Relaxed structures from a DFT study of the CsCl-type NiAl(110) / about 10 Å of melt-quenched Ta2N / CsCl-type NiAl(110) junction

They can include metastable forms and reference structures, such as a clean host or a free molecule. Learned potentials proposed many of the starting structures, and made any amorphous part.

The stack (80 Al, 22 N, 80 Ni and 44 Ta atoms), relaxed in r2SCAN under constraints:
226
Lattice="9.9204 0 0 3.3068 9.353 0 0 0 42" pbc="T T F"
Ni 1.653 1.169 6.5
Al 4.133 1.169 6.5
Ni 6.614 1.169 6.5
Al 9.094 1.169 6.5
Al 2.48 3.507 6.5
Ni 4.96 3.507 6.5
Al 7.44 3.507 6.5
Ni 9.92 3.507 6.5
Ni 3.307 5.846 6.5
Al 5.787 5.846 6.5
Ni 8.267 5.846 6.5
Al 10.747 5.846 6.5
Al 4.133 8.184 6.5
Ni 6.614 8.184 6.5
Al 9.094 8.184 6.5
Ni 11.574 8.184 6.5
Ni 0 0 8.525
Al 2.48 0 8.525
Ni 4.96 0 8.525
Al 7.44 0 8.525
Al 0.827 2.338 8.525
Ni 3.307 2.338 8.525
Al 5.787 2.338 8.525
Ni 8.267 2.338 8.525
Ni 1.653 4.676 8.525
Al 4.133 4.676 8.525
Ni 6.614 4.676 8.525
Al 9.094 4.676 8.525
Al 2.48 7.015 8.525
Ni 4.96 7.015 8.525
Al 7.44 7.015 8.525
Ni 9.92 7.015 8.525
Al 2.479 3.5 10.547
Ni 4.986 3.495 10.511
Al 5.786 5.848 10.53
Ni 8.264 5.833 10.543
Ni 3.303 5.856 10.517
Al 10.733 5.851 10.544
Al 4.13 8.197 10.537
Ni 6.604 8.188 10.539
Ni 11.55 8.202 10.52
Ni 1.652 1.179 10.567
Al 4.132 1.168 10.56
Ni 6.611 1.151 10.579
Al 9.093 1.174 10.573
Al 7.45 3.492 10.557
Ni 9.932 3.509 10.569
Al 9.093 8.175 10.554
Al 4.14 4.627 12.472
Ni 11.552 4.685 12.549
Al 7.445 7.021 12.53
Al 12.364 7.051 12.494
Al 2.48 0.014 12.583
Ni 3.29 2.344 12.61
Al 5.77 2.346 12.577
Ni 8.243 2.331 12.632
Al 10.735 2.327 12.628
Ni 6.584 4.684 12.562
Al 9.092 4.656 12.585
Ni 4.939 7.008 12.557
Ni 9.928 7.01 12.623
Ni 3.324 9.324 12.588
Ni 8.303 9.341 12.585
Al 10.769 9.334 12.641
Ni 3.23 5.78 14.275
Ni 8.222 5.869 14.5
Ni 6.707 8.187 14.492
Al 4.195 1.123 14.607
Al 9.173 1.119 14.6
Ni 6.628 1.244 14.579
Al 2.326 3.548 14.632
Ni 4.846 3.548 14.572
Al 7.352 3.588 14.633
Al 5.689 5.886 14.625
Ni 11.688 8.066 14.637
Ni 1.751 1.137 14.748
Ni 9.788 3.501 14.692
Al 10.7 5.845 14.744
Al 4.213 8.159 14.662
Al 9.177 8.219 14.722
N 5.405 6.246 16.569
Ta 3.242 6.122 16.694
Ta 7.441 6.956 16.669
Ta 7.895 2.051 16.881
Ta 3.642 2.644 16.868
Ta 9.092 4.687 16.892
Ta 2.735 0.013 16.968
Ta 0.82 2.241 16.989
Ta 5.963 4.326 17.028
Ta 12.958 9.009 17.043
Ta 5.547 0.579 17.115
N 7.64 0.082 17.277
Ta 10.506 7.448 17.266
N 3.977 4.467 17.798
N 7.611 3.717 18.106
N 11.636 5.99 18.181
N 8.898 6.352 18.179
Ta 5.291 7.087 18.491
Ta 2.086 4.072 18.699
N 6.081 8.965 19.017
N 1.058 2.35 19.109
Ta 8.174 8.072 19.208
Ta 7.594 0.159 19.39
Ta 8.982 2.841 19.363
Ta 7.347 5.335 19.384
N 5.565 0.708 19.467
Ta 3.652 1.407 19.577
Ta 2.786 7.091 19.63
Ta 0.745 0.38 19.653
Ta 4.704 4.124 19.741
Ta 10.144 5.79 19.833
N 6.402 4.169 20.8
N 12.341 8.872 20.812
N 2.162 1.072 21.148
Ta 6.062 8.28 21.054
Ta 1.25 2.908 21.24
Ta 5.629 0.368 21.644
Ta 2.82 5.279 21.728
Ta 8.464 4.202 21.771
Ta 8.334 1.301 21.914
Ta 5.63 5.701 21.94
Ta 8.147 6.881 22.101
Ta 10.818 7.461 22.077
Ta 3.654 8.219 22.387
N 10.156 3.366 22.823
Ta 3.29 1.254 22.85
N 7.564 3.028 23.185
N 11.405 5.687 23.328
N 4.176 6.336 23.27
N 9.592 0.747 23.397
Ta 5.968 2.128 23.94
N 3.985 2.808 23.922
Ta 1.96 3.68 24.017
N 7.83 6.783 24.208
Ta 7.225 4.807 24.434
Ta 5.783 7.342 24.416
Ta 8.365 8.708 24.421
Ta 11.266 9.173 24.396
Ta 9.199 2.727 24.507
Ta 4.544 4.649 24.526
Ta 9.805 5.972 24.541
N 6.441 9.347 24.467
Ta 2.652 6.777 24.662
Ta 1.083 0.365 24.773
N 6.233 0.681 25.462
N 1.245 2.277 25.514
Al 7.435 1.595 26.747
Al 10.695 3.946 26.727
Ni 8.256 3.959 26.695
Ni 9.887 8.403 26.676
Ni 4.938 1.412 26.89
Al 2.474 1.584 26.948
Ni 9.791 1.569 26.88
Al 5.751 3.792 26.863
Ni 3.267 3.968 26.883
Ni 6.462 6.091 26.852
Al 4.098 6.203 26.925
Ni 11.441 6.229 26.9
Al 12.415 8.555 26.859
Al 7.288 8.43 27
Ni 4.897 8.472 26.984
Al 8.931 6.232 27.086
Ni 8.189 0.387 28.816
Ni 6.553 2.617 28.846
Ni 3.251 0.337 28.922
Al 5.733 0.306 28.892
Al 0.758 0.381 28.906
Al 4.078 2.68 28.855
Al 9.03 2.727 28.874
Ni 1.586 2.75 28.877
Al 2.413 5.044 28.9
Ni 4.898 4.991 28.939
Al 7.358 4.985 28.902
Ni 9.88 5.03 28.93
Ni 3.216 7.386 28.918
Al 10.663 7.402 28.906
Al 5.71 7.317 28.954
Ni 8.177 7.353 29.052
Al 2.403 1.535 30.916
Ni 4.874 1.502 30.921
Al 7.367 1.507 30.907
Ni 9.85 1.533 30.936
Al 5.731 3.821 30.921
Ni 8.204 3.834 30.928
Ni 3.264 3.861 30.915
Al 10.693 3.862 30.937
Al 4.062 6.199 30.939
Ni 11.522 6.217 30.922
Ni 4.869 8.552 30.944
Al 12.316 8.559 30.917
Ni 6.535 6.16 30.956
Al 9.033 6.17 30.958
Al 7.344 8.535 30.966
Ni 9.835 8.528 30.952
Al 0.752 0.345 32.952
Ni 3.232 0.345 32.952
Al 5.712 0.345 32.952
Ni 8.192 0.345 32.952
Ni 1.579 2.683 32.952
Al 4.059 2.683 32.952
Ni 6.539 2.683 32.952
Al 9.019 2.683 32.952
Al 2.406 5.021 32.952
Ni 4.886 5.021 32.952
Al 7.366 5.021 32.952
Ni 9.846 5.021 32.952
Ni 3.232 7.359 32.952
Al 5.712 7.359 32.952
Ni 8.192 7.359 32.952
Al 10.672 7.359 32.952
Al 2.406 1.514 34.977
Ni 4.886 1.514 34.977
Al 7.366 1.514 34.977
Ni 9.846 1.514 34.977
Ni 3.232 3.852 34.977
Al 5.712 3.852 34.977
Ni 8.192 3.852 34.977
Al 10.672 3.852 34.977
Al 4.059 6.19 34.977
Ni 6.539 6.19 34.977
Al 9.019 6.19 34.977
Ni 11.499 6.19 34.977
Ni 4.886 8.528 34.977
Al 7.366 8.528 34.977
Ni 9.846 8.528 34.977
Al 12.326 8.528 34.977

The stack (80 Al, 22 N, 80 Ni and 44 Ta atoms), relaxed in r2SCAN under constraints:
226
Lattice="9.9204 0 0 3.3068 9.353 0 0 0 42" pbc="T T F"
Ni 1.653 1.169 6.5
Al 4.133 1.169 6.5
Ni 6.614 1.169 6.5
Al 9.094 1.169 6.5
Al 2.48 3.507 6.5
Ni 4.96 3.507 6.5
Al 7.44 3.507 6.5
Ni 9.92 3.507 6.5
Ni 3.307 5.846 6.5
Al 5.787 5.846 6.5
Ni 8.267 5.846 6.5
Al 10.747 5.846 6.5
Al 4.133 8.184 6.5
Ni 6.614 8.184 6.5
Al 9.094 8.184 6.5
Ni 11.574 8.184 6.5
Ni 0 0 8.525
Al 2.48 0 8.525
Ni 4.96 0 8.525
Al 7.44 0 8.525
Al 0.827 2.338 8.525
Ni 3.307 2.338 8.525
Al 5.787 2.338 8.525
Ni 8.267 2.338 8.525
Ni 1.653 4.676 8.525
Al 4.133 4.676 8.525
Ni 6.614 4.676 8.525
Al 9.094 4.676 8.525
Al 2.48 7.015 8.525
Ni 4.96 7.015 8.525
Al 7.44 7.015 8.525
Ni 9.92 7.015 8.525
Ni 9.932 3.525 10.429
Ni 1.672 1.184 10.505
Al 9.068 1.165 10.548
Al 5.793 5.833 10.536
Ni 8.27 5.821 10.512
Ni 6.594 8.199 10.528
Ni 6.604 1.127 10.62
Al 4.132 1.182 10.576
Al 2.496 3.536 10.555
Ni 4.973 3.496 10.585
Al 7.447 3.452 10.55
Al 10.775 5.837 10.562
Ni 3.323 5.872 10.551
Al 4.111 8.212 10.557
Al 9.092 8.171 10.569
Ni 11.553 8.18 10.601
Al 10.689 2.405 12.39
Ni 6.644 4.594 12.533
Al 9.112 4.609 12.459
Ni 4.955 7.027 12.524
Al 7.428 7.026 12.494
Al 2.448 0.052 12.566
Ni 9.852 0.052 12.587
Al 5.788 2.274 12.64
Ni 3.255 2.418 12.633
Al 4.125 4.706 12.584
Al 2.488 7 12.622
Ni 9.965 6.95 12.583
Ni 8.25 9.345 12.605
Ni 8.254 2.256 12.681
Ni 1.663 4.665 12.698
Al 10.739 9.317 12.738
Ni 8.336 5.8 14.297
Ni 1.355 1.405 14.362
Ni 9.82 3.437 14.481
Ni 4.914 3.506 14.498
Al 5.88 5.783 14.496
Al 4.194 8.2 14.482
Ni 6.678 8.185 14.517
Al 3.989 1.176 14.63
Al 9.095 8.122 14.593
Al 7.387 3.452 14.699
Ni 3.316 5.824 14.661
Ni 11.609 7.975 14.728
Ni 6.505 1.121 14.853
Al 10.726 5.698 14.894
Al 2.525 3.49 15.008
Al 8.975 0.946 15.403
Ta 1.781 0.502 16.529
Ta 8.3 5.315 16.688
Ta 6.155 7.166 16.794
Ta 10.36 3.11 16.933
Ta 5.281 4.318 16.898
N 10.347 5.469 17.022
Ta 3.306 7.846 16.982
Ta 4.88 0.2 17.122
Ta 10.389 7.688 17.12
Ta 7.236 2.387 17.324
N 8.147 7.393 17.299
Ta 2.522 5.279 17.391
N 4.466 6.148 17.401
N 5.183 2.262 17.64
Ta 3.165 2.51 18.012
N 3.061 0.403 18.065
N 8.733 3.668 18.1
Ta 9.075 0.644 18.508
N 1.634 3.735 18.564
N 10.03 7.127 19.129
Ta 10.066 5.048 19.217
N 7.378 1.49 19.293
Ta 7.269 4.555 19.315
Ta 7.869 7.126 19.385
Ta 4.946 6.182 19.485
N 0.554 1.26 19.709
Ta 12.036 7.2 19.675
Ta 5.549 2.488 19.774
Ta 9.87 9.103 19.813
Ta 3.605 0.4 20.05
N 3.409 2.436 20.077
N 6.017 7.882 20.102
Ta 2.793 4.396 20.305
N 8.605 5.602 20.647
Ta 4.182 8.805 20.558
N 6.923 3.451 21.052
Ta 10.488 2.248 21.4
N 11.462 6.274 21.617
Ta 7.717 1.647 21.849
Ta 5.496 4.559 21.954
Ta 8.498 4.203 22.223
Ta 3.238 2.292 22.288
Ta 3.611 6.629 22.282
Ta 9.296 6.726 22.285
Ta 6.364 7.8 22.289
Ta 11.418 8.365 22.259
Ta 5.271 0.283 22.35
N 3.461 4.436 22.376
Ta 11.301 4.557 22.805
Ta 0.57 0.114 23.381
N 1.429 2.158 23.44
N 5.413 6.084 23.379
N 7.725 2.425 23.768
N 10.375 7.589 24.053
N 5.354 0.555 24.368
N 3.816 2.783 24.366
Ta 7.114 5.335 24.403
Ta 9.65 2.725 24.48
Ta 4.02 4.82 24.51
Ta 7.535 0.381 24.739
Ta 5.846 2.612 24.683
Ta 3.134 0.921 24.756
Ta 5.309 7.585 24.809
Ta 8.246 7.931 24.806
Ta 9.944 5.54 24.89
Ta 12.323 7.318 24.884
Al 7.899 3.97 26.843
Ni 5.445 4.065 26.836
Ni 3.797 6.334 26.892
Al 9.381 1.588 26.991
Ni 6.925 1.718 27.028
Ni 10.325 3.903 27.01
Al 2.844 4.001 27.005
Ni 8.669 6.309 27.002
Al 6.27 6.352 27.003
Al 4.371 8.765 27.005
Ni 6.86 8.758 26.986
Ni 1.982 1.684 27.099
Al 4.482 1.706 27.142
Ni 11.852 8.647 27.122
Al 11.169 6.288 27.213
Al 9.446 8.693 27.164
Ni 8.581 2.831 29.029
Al 6.12 2.863 29.04
Ni 7.002 5.145 28.981
Al 9.461 5.141 29.048
Al 4.516 5.159 29.001
Ni 5.331 7.501 29.016
Al 7.797 7.511 29.049
Ni 0.315 0.496 29.06
Al 2.801 0.488 29.082
Ni 5.264 0.519 29.117
Al 7.757 0.508 29.097
Al 1.144 2.82 29.091
Ni 3.613 2.839 29.12
Ni 2.046 5.1 29.122
Al 2.861 7.473 29.068
Ni 10.279 7.496 29.138
Ni 1.971 1.641 31.111
Al 4.47 1.669 31.111
Ni 6.95 1.683 31.109
Al 9.422 1.663 31.091
Al 2.83 3.988 31.126
Ni 5.31 4.008 31.083
Al 7.785 4.008 31.076
Ni 10.25 3.99 31.116
Ni 3.68 6.318 31.091
Al 6.152 6.329 31.06
Ni 8.632 6.338 31.088
Al 11.113 6.325 31.106
Al 4.487 8.657 31.081
Ni 6.964 8.667 31.103
Al 9.445 8.682 31.111
Ni 11.943 8.675 31.103
Ni 0.356 0.494 33.118
Al 2.836 0.494 33.118
Ni 5.316 0.494 33.118
Al 7.796 0.494 33.118
Al 1.182 2.832 33.118
Ni 3.662 2.832 33.118
Al 6.142 2.832 33.118
Ni 8.623 2.832 33.118
Ni 2.009 5.17 33.118
Al 4.489 5.17 33.118
Ni 6.969 5.17 33.118
Al 9.449 5.17 33.118
Al 2.836 7.508 33.118
Ni 5.316 7.508 33.118
Al 7.796 7.508 33.118
Ni 10.276 7.508 33.118
Ni 2.009 1.663 35.143
Al 4.489 1.663 35.143
Ni 6.969 1.663 35.143
Al 9.449 1.663 35.143
Al 2.836 4.001 35.143
Ni 5.316 4.001 35.143
Al 7.796 4.001 35.143
Ni 10.276 4.001 35.143
Ni 3.662 6.339 35.143
Al 6.142 6.339 35.143
Ni 8.623 6.339 35.143
Al 11.103 6.339 35.143
Al 4.489 8.678 35.143
Ni 6.969 8.678 35.143
Al 9.449 8.678 35.143
Ni 11.929 8.678 35.143

The stack (80 Al, 22 N, 80 Ni and 44 Ta atoms), relaxed in r2SCAN under constraints:
226
Lattice="9.9204 0 0 3.3068 9.353 0 0 0 42" pbc="T T F"
Ni 1.653 1.169 6.5
Al 4.133 1.169 6.5
Ni 6.614 1.169 6.5
Al 9.094 1.169 6.5
Al 2.48 3.507 6.5
Ni 4.96 3.507 6.5
Al 7.44 3.507 6.5
Ni 9.92 3.507 6.5
Ni 3.307 5.846 6.5
Al 5.787 5.846 6.5
Ni 8.267 5.846 6.5
Al 10.747 5.846 6.5
Al 4.133 8.184 6.5
Ni 6.614 8.184 6.5
Al 9.094 8.184 6.5
Ni 11.574 8.184 6.5
Ni 0 0 8.525
Al 2.48 0 8.525
Ni 4.96 0 8.525
Al 7.44 0 8.525
Al 0.827 2.338 8.525
Ni 3.307 2.338 8.525
Al 5.787 2.338 8.525
Ni 8.267 2.338 8.525
Ni 1.653 4.676 8.525
Al 4.133 4.676 8.525
Ni 6.614 4.676 8.525
Al 9.094 4.676 8.525
Al 2.48 7.015 8.525
Ni 4.96 7.015 8.525
Al 7.44 7.015 8.525
Ni 9.92 7.015 8.525
Ni 1.644 1.181 10.544
Al 4.123 1.169 10.548
Ni 3.303 5.822 10.519
Al 5.797 5.818 10.526
Al 10.745 5.853 10.541
Al 4.105 8.19 10.517
Ni 6.591 8.167 10.513
Al 9.068 8.199 10.546
Ni 11.539 8.215 10.54
Ni 6.589 1.171 10.577
Al 9.078 1.193 10.553
Al 2.505 3.484 10.552
Ni 4.99 3.474 10.562
Al 7.467 3.487 10.572
Ni 9.953 3.515 10.564
Ni 8.279 5.846 10.556
Ni 9.891 0.024 12.526
Al 4.138 4.65 12.547
Ni 1.685 4.655 12.54
Ni 4.937 6.993 12.461
Al 12.38 7.016 12.505
Ni 9.871 7.057 12.547
Al 5.777 9.328 12.528
Ni 4.89 0.018 12.57
Al 7.401 0.058 12.62
Al 0.848 2.348 12.618
Ni 3.351 2.29 12.643
Ni 6.633 4.655 12.558
Al 9.111 4.677 12.6
Al 7.427 7.025 12.586
Al 5.81 2.307 12.669
Ni 8.32 2.324 12.686
Al 4.13 8.128 14.425
Ni 1.781 1.108 14.525
Ni 3.264 5.812 14.525
Al 5.802 5.904 14.456
Al 10.776 5.859 14.48
Ni 11.528 8.165 14.463
Al 7.421 3.523 14.574
Ni 4.922 3.574 14.601
Ni 6.596 8.296 14.636
Al 9.035 8.255 14.56
Al 9.298 1.079 14.713
Al 2.518 3.466 14.663
Ni 10.003 3.584 14.674
Ni 8.273 5.834 14.678
Al 4.217 1.26 14.908
Ni 6.764 1.191 14.976
N 7.541 2.525 16.32
Ta 4.479 5.098 16.725
Ta 9.779 6.789 16.804
Ta 2.703 7.526 16.761
Ta 4.964 9.21 16.813
Ta 6.827 6.844 16.937
Ta 8.545 4.209 17.015
Ta 11.523 4.777 16.956
N 4.713 7.098 17.227
Ta 8.771 9.237 17.215
N 6.489 4.796 17.266
N 10.858 8.448 17.336
Ta 5.763 2.633 17.377
Ta 8.29 1.02 17.471
N 2.329 2.943 17.827
N 6.842 8.806 17.79
Ta 3.251 1.322 18.783
Ta 10.509 2.898 18.806
N 6.513 2.837 19.301
Ta 3.183 4.219 19.32
Ta 6.293 4.927 19.29
Ta 9.107 5.822 19.327
Ta 4.016 6.829 19.283
Ta 0.536 0.134 19.378
Ta 11.05 7.959 19.359
N 8.413 0.749 19.588
Ta 7.124 7.879 19.682
Ta 6.248 0.752 19.921
N 2.43 0.123 20.344
Ta 8.223 2.969 20.486
N 5.733 6.577 20.632
Ta 4.967 2.882 20.773
N 2.879 5.546 20.763
N 10.426 6.572 20.802
Ta 1.689 1.933 21.309
Ta 10.641 4.58 21.382
Ta 8.868 0.288 21.619
Ta 3.945 0.433 21.807
Ta 7.495 5.73 21.772
Ta 4.998 8.156 21.927
Ta 4.633 5.347 21.965
Ta 9.495 8.123 22.041
Ta 12.096 6.896 22.1
N 8.694 4.105 22.275
Ta 6.383 1.67 22.821
N 5.194 3.463 22.792
N 1.431 3.34 22.986
N 3.422 8.423 23.18
Ta 9.458 2.399 23.306
N 8.385 6.658 23.297
N 6.444 8.712 23.386
Ta 3.347 2.725 23.506
N 9.741 9.204 24.083
N 11.516 6.781 24.224
Ta 8.378 4.645 24.373
Ta 11.793 8.879 24.441
Ta 11.255 4.763 24.543
Ta 6.527 6.926 24.451
Ta 1.486 0.054 24.551
Ta 5.674 4.127 24.648
Ta 3.703 6.595 24.566
Ta 4.477 0.259 24.74
Ta 9.544 7.185 24.884
N 9.67 1.234 24.978
N 2.874 1.55 24.988
Ta 7.332 1.848 25.244
Al 3.852 3.599 26.828
Ni 4.887 5.84 26.792
Ni 2.862 1.266 26.855
Al 10.302 1.259 26.868
Al 7.325 5.826 26.879
Ni 3.272 8.143 26.863
Ni 8.14 8.114 26.924
Al 5.683 8.153 26.863
Al 8.906 3.571 26.98
Ni 9.786 5.819 26.991
Al 2.33 5.891 27.014
Ni 6.391 3.545 27.065
Ni 1.42 3.613 27.071
Al 10.657 8.331 27.124
Al 5.495 1.214 27.162
Ni 7.97 1.296 27.486
Ni 1.486 0.023 28.881
Ni 6.469 7.058 28.947
Al 3.927 0.048 28.978
Al 2.257 2.365 28.986
Ni 4.687 2.444 29.048
Ni 9.696 2.382 29.047
Ni 3.119 4.695 29.033
Al 5.576 4.763 29.006
Ni 8.082 4.771 29.016
Al 3.989 7.031 28.953
Al 8.938 7.078 29.008
Ni 6.419 0.074 29.147
Al 10.55 4.71 29.063
Ni 11.423 6.992 29.052
Al 12.291 9.294 29.078
Al 7.158 2.499 29.199
Al 0.645 1.183 31.031
Ni 3.1 1.214 31.04
Ni 4.768 5.912 31.047
Al 7.251 5.93 31.041
Al 5.61 8.236 31.003
Ni 8.094 8.262 31.046
Al 5.571 1.25 31.081
Ni 8.098 1.212 31.059
Ni 1.431 3.514 31.054
Al 3.92 3.564 31.068
Ni 6.397 3.63 31.122
Al 8.892 3.57 31.072
Al 2.294 5.868 31.063
Ni 9.725 5.897 31.064
Ni 3.152 8.188 31.077
Al 10.579 8.217 31.071
Ni 1.461 0.051 33.079
Al 3.941 0.051 33.079
Ni 6.421 0.051 33.079
Al 8.901 0.051 33.079
Al 2.288 2.39 33.079
Ni 4.768 2.39 33.079
Al 7.248 2.39 33.079
Ni 9.728 2.39 33.079
Ni 3.115 4.728 33.079
Al 5.595 4.728 33.079
Ni 8.075 4.728 33.079
Al 10.555 4.728 33.079
Al 3.941 7.066 33.079
Ni 6.421 7.066 33.079
Al 8.901 7.066 33.079
Ni 11.382 7.066 33.079
Al 0.635 1.22 35.104
Ni 3.115 1.22 35.104
Al 5.595 1.22 35.104
Ni 8.075 1.22 35.104
Ni 1.461 3.559 35.104
Al 3.941 3.559 35.104
Ni 6.421 3.559 35.104
Al 8.901 3.559 35.104
Al 2.288 5.897 35.104
Ni 4.768 5.897 35.104
Al 7.248 5.897 35.104
Ni 9.728 5.897 35.104
Ni 3.115 8.235 35.104
Al 5.595 8.235 35.104
Ni 8.075 8.235 35.104
Al 10.555 8.235 35.104

One of the parted halves (40 Al, 22 N, 40 Ni and 44 Ta atoms), relaxed in r2SCAN with the first 32 atoms held:
146
Lattice="9.9204 0 0 3.3068 9.353 0 0 0 42" pbc="T T F"
Ni 1.653 1.169 6.5
Al 4.133 1.169 6.5
Ni 6.614 1.169 6.5
Al 9.094 1.169 6.5
Al 2.48 3.507 6.5
Ni 4.96 3.507 6.5
Al 7.44 3.507 6.5
Ni 9.92 3.507 6.5
Ni 3.307 5.846 6.5
Al 5.787 5.846 6.5
Ni 8.267 5.846 6.5
Al 10.747 5.846 6.5
Al 4.133 8.184 6.5
Ni 6.614 8.184 6.5
Al 9.094 8.184 6.5
Ni 11.574 8.184 6.5
Ni 0 0 8.525
Al 2.48 0 8.525
Ni 4.96 0 8.525
Al 7.44 0 8.525
Al 0.827 2.338 8.525
Ni 3.307 2.338 8.525
Al 5.787 2.338 8.525
Ni 8.267 2.338 8.525
Ni 1.653 4.676 8.525
Al 4.133 4.676 8.525
Ni 6.614 4.676 8.525
Al 9.094 4.676 8.525
Al 2.48 7.015 8.525
Ni 4.96 7.015 8.525
Al 7.44 7.015 8.525
Ni 9.92 7.015 8.525
Al 2.482 3.499 10.547
Ni 4.989 3.495 10.509
Al 5.788 5.85 10.53
Ni 8.266 5.835 10.544
Ni 3.305 5.856 10.517
Al 10.734 5.853 10.544
Al 4.132 8.198 10.537
Ni 6.604 8.19 10.54
Ni 11.549 8.204 10.518
Ni 1.655 1.179 10.569
Al 4.134 1.169 10.562
Ni 6.613 1.153 10.577
Al 9.096 1.175 10.573
Al 7.453 3.494 10.557
Ni 9.935 3.51 10.571
Al 9.093 8.179 10.555
Al 4.146 4.627 12.47
Ni 11.558 4.688 12.546
Al 7.448 7.024 12.53
Al 12.366 7.056 12.491
Al 2.483 0.017 12.588
Ni 3.297 2.343 12.613
Al 5.776 2.348 12.576
Ni 8.252 2.335 12.63
Al 10.743 2.33 12.629
Ni 6.591 4.686 12.561
Al 9.098 4.659 12.586
Ni 4.944 7.011 12.557
Ni 9.928 7.018 12.621
Ni 3.329 9.327 12.587
Ni 8.307 9.345 12.591
Al 10.773 9.339 12.641
Ni 3.236 5.788 14.265
Ni 8.234 5.877 14.499
Ni 6.707 8.186 14.495
Al 4.199 1.127 14.619
Al 9.185 1.12 14.597
Ni 6.636 1.253 14.575
Ni 4.847 3.541 14.568
Al 2.331 3.555 14.629
Al 7.362 3.592 14.63
Al 5.688 5.877 14.627
Ni 11.694 8.074 14.634
Ni 9.8 3.5 14.699
Al 10.708 5.856 14.731
Al 4.22 8.157 14.665
Al 9.179 8.233 14.732
Ni 1.755 1.145 14.766
N 5.396 6.219 16.567
Ta 3.221 6.092 16.693
Ta 7.421 6.948 16.658
Ta 7.923 2.056 16.871
Ta 3.608 2.659 16.875
Ta 9.122 4.69 16.882
Ta 2.735 0.01 16.976
Ta 0.838 2.238 17.025
Ta 5.973 4.291 17.02
Ta 12.957 9.005 17.04
Ta 5.544 0.636 17.143
N 7.641 0.093 17.27
Ta 10.504 7.458 17.265
N 3.962 4.466 17.805
N 7.662 3.717 18.087
N 11.61 5.969 18.17
N 8.903 6.362 18.155
Ta 5.279 7.058 18.487
Ta 2.087 4.075 18.802
N 6.064 8.944 19.018
N 1.126 2.317 19.197
Ta 8.166 8.089 19.181
Ta 7.373 5.343 19.349
Ta 7.576 0.164 19.38
N 5.525 0.734 19.444
Ta 9.015 2.828 19.368
Ta 0.731 0.345 19.645
Ta 3.557 1.414 19.628
Ta 2.767 7.077 19.604
Ta 4.769 4.03 19.685
Ta 10.115 5.825 19.84
N 6.467 4.094 20.722
N 12.337 8.851 20.795
Ta 6.144 8.291 21.053
N 2.102 1.012 21.253
Ta 1.179 2.838 21.382
Ta 5.575 0.365 21.589
Ta 2.865 5.159 21.624
Ta 8.416 4.151 21.74
Ta 5.608 5.675 21.784
Ta 8.279 1.252 21.934
Ta 8.191 6.841 22.117
Ta 10.908 7.557 22.068
Ta 3.734 8.293 22.352
Ta 3.232 1.13 22.992
N 10.133 3.689 22.983
N 7.54 2.906 23.134
N 4.185 6.394 23.138
N 11.562 5.773 23.192
N 9.754 0.84 23.317
Ta 5.948 2.017 23.919
Ta 9.742 5.657 24.043
N 4.001 2.711 24.139
Ta 2.032 3.589 24.085
Ta 5.867 7.352 24.113
Ta 7.108 4.712 24.235
Ta 4.572 4.634 24.266
N 7.873 6.642 24.411
Ta 8.437 8.619 24.43
Ta 11.444 9.22 24.426
Ta 9.181 2.793 24.527
Ta 2.745 6.77 24.565
Ta 1.153 0.525 24.764
N 6.503 9.182 24.753
N 6.416 0.516 25.2
N 1.033 2.399 25.405

One of the parted halves (40 Al and 40 Ni atoms), relaxed in r2SCAN with the first 32 atoms held:
80
Lattice="9.9204 0 0 3.3068 9.353 0 0 0 42" pbc="T T F"
Al 0.752 0.345 32.952
Ni 3.232 0.345 32.952
Al 5.712 0.345 32.952
Ni 8.192 0.345 32.952
Ni 1.579 2.683 32.952
Al 4.059 2.683 32.952
Ni 6.539 2.683 32.952
Al 9.019 2.683 32.952
Al 2.406 5.021 32.952
Ni 4.886 5.021 32.952
Al 7.366 5.021 32.952
Ni 9.846 5.021 32.952
Ni 3.232 7.359 32.952
Al 5.712 7.359 32.952
Ni 8.192 7.359 32.952
Al 10.672 7.359 32.952
Al 2.406 1.514 34.977
Ni 4.886 1.514 34.977
Al 7.366 1.514 34.977
Ni 9.846 1.514 34.977
Ni 3.232 3.852 34.977
Al 5.712 3.852 34.977
Ni 8.192 3.852 34.977
Al 10.672 3.852 34.977
Al 4.059 6.19 34.977
Ni 6.539 6.19 34.977
Al 9.019 6.19 34.977
Ni 11.499 6.19 34.977
Ni 4.886 8.528 34.977
Al 7.366 8.528 34.977
Ni 9.846 8.528 34.977
Al 12.326 8.528 34.977
Al 2.405 1.514 26.81
Al 7.365 1.514 26.809
Al 5.712 3.851 26.81
Al 10.672 3.852 26.81
Al 4.058 6.19 26.809
Al 9.018 6.19 26.81
Al 7.365 8.527 26.81
Al 12.325 8.528 26.809
Ni 4.886 1.512 26.988
Ni 9.845 1.514 26.988
Ni 3.231 3.852 26.987
Ni 8.193 3.851 26.988
Ni 6.538 6.19 26.987
Ni 11.498 6.19 26.987
Ni 4.886 8.528 26.988
Ni 9.845 8.529 26.988
Al 0.752 0.345 28.899
Ni 3.232 0.344 28.931
Al 5.712 0.344 28.9
Ni 8.192 0.345 28.931
Ni 1.578 2.683 28.931
Al 4.058 2.683 28.899
Ni 6.539 2.681 28.931
Al 9.019 2.683 28.9
Al 2.405 5.021 28.899
Ni 4.885 5.021 28.931
Al 7.365 5.02 28.899
Ni 9.846 5.021 28.929
Ni 3.232 7.36 28.931
Al 5.712 7.359 28.9
Ni 8.191 7.359 28.931
Al 10.672 7.359 28.899
Al 2.405 1.514 30.936
Ni 4.885 1.514 30.926
Al 7.366 1.513 30.937
Ni 9.846 1.514 30.926
Ni 3.232 3.852 30.925
Al 5.712 3.852 30.936
Ni 8.192 3.852 30.926
Al 10.672 3.852 30.936
Al 4.059 6.19 30.936
Ni 6.539 6.19 30.926
Al 9.019 6.19 30.936
Ni 11.499 6.191 30.926
Ni 4.886 8.529 30.926
Al 7.365 8.528 30.936
Ni 9.845 8.528 30.926
Al 12.326 8.529 30.936
